Relaxed structures: NaGeBiTe3

A uniaxial stress strained NaGeBiTe3 along [0001]. Positive strain is tensile. The atoms and the rest of the lattice relaxed, so that the only stress is the imposed one.

NaGeBiTe3 (P3m1), relaxed in PBEsol (GPAW):
{"group": "P3m1", "cell": {"a": 4.31, "c": 11.133}, "sites": [["Bi", "1b", "1/3", "2/3", 0.3492], ["Ge", "1c", "2/3", "1/3", 0.6824], ["Na", "1a", 0, 0, 0.9984], ["Te", "1a", 0, 0, 0.5173], ["Te", "1b", "1/3", "2/3", 0.8138], ["Te", "1c", "2/3", "1/3", 0.1811]]}

NaGeBiTe3 (P3m1), -1% uniaxial strain along [0001], relaxed in HSE06 (VASP):
{"group": "P3m1", "cell": {"a": 4.368, "c": 11.147}, "sites": [["Bi", "1b", "1/3", "2/3", 0.3472], ["Ge", "1c", "2/3", "1/3", 0.6859], ["Na", "1a", 0, 0, 0.0008], ["Te", "1a", 0, 0, 0.5121], ["Te", "1b", "1/3", "2/3", 0.8146], ["Te", "1c", "2/3", "1/3", 0.1816]]}

NaGeBiTe3 (P3m1), -1% uniaxial strain along [0001], relaxed in PBEsol (GPAW):
{"group": "P3m1", "cell": {"a": 4.321, "c": 11.021}, "sites": [["Bi", "1b", "1/3", "2/3", 0.3489], ["Ge", "1c", "2/3", "1/3", 0.6828], ["Na", "1a", 0, 0, 0.9981], ["Te", "1a", 0, 0, 0.5177], ["Te", "1b", "1/3", "2/3", 0.8148], ["Te", "1c", "2/3", "1/3", 0.18]]}

NaGeBiTe3 (P3m1), -1% uniaxial strain along [0001], relaxed in r2SCAN (VASP):
{"group": "P3m1", "cell": {"a": 4.382, "c": 11.132}, "sites": [["Bi", "1b", "1/3", "2/3", 0.3466], ["Ge", "1c", "2/3", "1/3", 0.6867], ["Na", "1a", 0, 0, 0.0008], ["Te", "1a", 0, 0, 0.5128], ["Te", "1b", "1/3", "2/3", 0.8168], ["Te", "1c", "2/3", "1/3", 0.1785]]}

NaGeBiTe3 (P3m1), +1% uniaxial strain along [0001], relaxed in HSE06 (VASP):
{"group": "P3m1", "cell": {"a": 4.348, "c": 11.372}, "sites": [["Bi", "1b", "1/3", "2/3", 0.3478], ["Ge", "1c", "2/3", "1/3", 0.6853], ["Na", "1a", 0, 0, 0.0017], ["Te", "1a", 0, 0, 0.511], ["Te", "1b", "1/3", "2/3", 0.8128], ["Te", "1c", "2/3", "1/3", 0.1836]]}

NaGeBiTe3 (P3m1), +1% uniaxial strain along [0001], relaxed in PBEsol (GPAW):
{"group": "P3m1", "cell": {"a": 4.299, "c": 11.244}, "sites": [["Bi", "1b", "1/3", "2/3", 0.3496], ["Ge", "1c", "2/3", "1/3", 0.682], ["Na", "1a", 0, 0, 0.9987], ["Te", "1a", 0, 0, 0.517], ["Te", "1b", "1/3", "2/3", 0.8128], ["Te", "1c", "2/3", "1/3", 0.1823]]}

NaGeBiTe3 (P3m1), +1% uniaxial strain along [0001], relaxed in r2SCAN (VASP):
{"group": "P3m1", "cell": {"a": 4.361, "c": 11.357}, "sites": [["Bi", "1b", "1/3", "2/3", 0.3469], ["Ge", "1c", "2/3", "1/3", 0.6863], ["Na", "1a", 0, 0, 0.0022], ["Te", "1a", 0, 0, 0.5115], ["Te", "1b", "1/3", "2/3", 0.815], ["Te", "1c", "2/3", "1/3", 0.1802]]}

NaGeBiTe3 (P3m1), +2% uniaxial strain along [0001], relaxed in HSE06 (VASP):
{"group": "P3m1", "cell": {"a": 4.338, "c": 11.485}, "sites": [["Bi", "1b", "1/3", "2/3", 0.348], ["Ge", "1c", "2/3", "1/3", 0.685], ["Na", "1a", 0, 0, 0.0024], ["Te", "1a", 0, 0, 0.5104], ["Te", "1b", "1/3", "2/3", 0.8118], ["Te", "1c", "2/3", "1/3", 0.1846]]}

NaGeBiTe3 (P3m1), +2% uniaxial strain along [0001], relaxed in PBEsol (GPAW):
{"group": "P3m1", "cell": {"a": 4.289, "c": 11.355}, "sites": [["Bi", "1b", "1/3", "2/3", 0.3499], ["Ge", "1c", "2/3", "1/3", 0.6815], ["Na", "1a", 0, 0, 0.999], ["Te", "1a", 0, 0, 0.5166], ["Te", "1b", "1/3", "2/3", 0.8117], ["Te", "1c", "2/3", "1/3", 0.1834]]}

NaGeBiTe3 (P3m1), +2% uniaxial strain along [0001], relaxed in r2SCAN (VASP):
{"group": "P3m1", "cell": {"a": 4.352, "c": 11.47}, "sites": [["Bi", "1b", "1/3", "2/3", 0.3472], ["Ge", "1c", "2/3", "1/3", 0.686], ["Na", "1a", 0, 0, 0.0026], ["Te", "1a", 0, 0, 0.511], ["Te", "1b", "1/3", "2/3", 0.814], ["Te", "1c", "2/3", "1/3", 0.1813]]}

NaGeBiTe3 (P3m1), +2% uniaxial strain along [0001], other dimensions held, relaxed in HSE06 (VASP):
{"group": "P3m1", "cell": {"a": 4.357, "c": 11.485}, "sites": [["Bi", "1b", "1/3", "2/3", 0.348], ["Ge", "1c", "2/3", "1/3", 0.6852], ["Na", "1a", 0, 0, 0.0027], ["Te", "1a", 0, 0, 0.5098], ["Te", "1b", "1/3", "2/3", 0.8115], ["Te", "1c", "2/3", "1/3", 0.1851]]}

NaGeBiTe3 (P3m1), +2% uniaxial strain along [0001], other dimensions held, relaxed in PBEsol (GPAW):
{"group": "P3m1", "cell": {"a": 4.31, "c": 11.355}, "sites": [["Bi", "1b", "1/3", "2/3", 0.3502], ["Ge", "1c", "2/3", "1/3", 0.6814], ["Na", "1a", 0, 0, 0.999], ["Te", "1a", 0, 0, 0.5162], ["Te", "1b", "1/3", "2/3", 0.8111], ["Te", "1c", "2/3", "1/3", 0.1843]]}

NaGeBiTe3 (P3m1), +2% uniaxial strain along [0001], other dimensions held, relaxed in r2SCAN (VASP):
{"group": "P3m1", "cell": {"a": 4.37, "c": 11.47}, "sites": [["Bi", "1b", "1/3", "2/3", 0.3475], ["Ge", "1c", "2/3", "1/3", 0.6859], ["Na", "1a", 0, 0, 0.0024], ["Te", "1a", 0, 0, 0.5107], ["Te", "1b", "1/3", "2/3", 0.8136], ["Te", "1c", "2/3", "1/3", 0.1821]]}
